Relaxed surfaces of HfGeSnS4 (Pnma)

Miller indices refer to the conventional cell with roughly a = 12.0 Å, b = 3.7 Å, c = 14.2 Å. A slab's termination, or an adsorbate's site, needn't be the most stable one. Unless it was free, the lattice is the bulk crystal's, which may come from another functional.

A (001) slab (4 Ge, 4 Hf, 16 S and 4 Sn atoms), relaxed in r2SCAN+rVV10:
28
Lattice="3.7135 0 0 0 12.1901 0 0 0 30.8294" pbc="T T F"
Ge 0.928 7.803 7.637
S 2.785 9.304 8.203
S 0.928 6.703 9.714
Sn 0.928 11.885 9.683
Hf 2.785 8.28 10.539
S 2.785 0.963 10.875
S 0.928 9.838 11.348
S 0.928 3.745 12.231
S 2.785 7.107 12.758
Hf 2.785 2.236 13.075
Sn 0.928 5.786 13.918
S 0.928 0.7 14.004
Ge 2.785 10.29 14.725
S 2.785 3.341 15.345
S 0.928 8.849 15.484
Ge 0.928 1.9 16.105
S 2.785 11.49 16.825
Sn 2.785 6.404 16.911
Hf 0.928 9.954 17.754
S 0.928 5.083 18.071
S 2.785 8.445 18.599
S 2.785 2.352 19.482
S 0.928 11.227 19.955
Hf 0.928 3.91 20.29
Sn 2.785 0.305 21.146
S 2.785 5.487 21.115
S 0.928 2.887 22.627
Ge 2.785 4.387 23.193

A (101) slab (8 Ge, 8 Hf, 32 S and 8 Sn atoms), relaxed in r2SCAN+rVV10:
56
Lattice="3.7135 0 0 0 18.8303 0 0 0 34.1054" pbc="T T F"
S 2.785 1.007 7.861
S 0.928 4.066 8.82
Sn 0.928 15.996 8.821
Sn 2.785 5.793 8.858
Hf 0.928 1.577 9.325
S 0.928 8.685 9.758
S 2.785 14.774 10.089
Ge 2.785 10.167 10.441
S 0.928 18.047 10.412
S 2.785 1.974 11.207
S 2.785 6.027 11.51
S 0.928 12.441 12.013
Ge 2.785 18.545 11.991
Hf 0.928 7.666 12.056
Hf 2.785 14.131 12.577
S 2.785 9.358 12.677
S 0.928 15.756 13.186
Ge 0.928 3.283 13.429
S 0.928 0.952 14.026
Ge 0.928 11.614 14.288
S 0.928 6.838 14.45
S 2.785 13.128 14.894
S 2.785 3.663 15.062
Hf 2.785 1.265 15.784
Sn 0.928 15.844 15.867
S 2.785 17.57 16.06
Sn 2.785 6.735 16.185
S 2.785 9.397 16.619
S 0.928 1.542 17.486
Sn 0.928 4.204 17.92
S 0.928 12.199 18.045
Sn 2.785 13.925 18.239
Hf 0.928 9.674 18.321
S 0.928 7.276 19.044
S 0.928 16.641 19.211
S 2.785 4.1 19.656
Ge 2.785 18.155 19.817
S 2.785 9.986 20.079
Ge 2.785 7.656 20.677
S 2.785 14.013 20.919
S 0.928 1.58 21.428
Hf 0.928 15.638 21.528
Hf 2.785 3.273 22.049
Ge 0.928 11.224 22.115
S 2.785 17.328 22.092
S 0.928 4.912 22.595
S 0.928 8.965 22.899
Ge 0.928 0.771 23.665
S 2.785 11.722 23.693
S 0.928 14.995 24.016
S 2.785 2.253 24.347
Hf 2.785 9.362 24.78
Sn 0.928 5.146 25.247
S 2.785 6.872 25.286
Sn 2.785 13.773 25.284
S 0.928 9.932 26.244
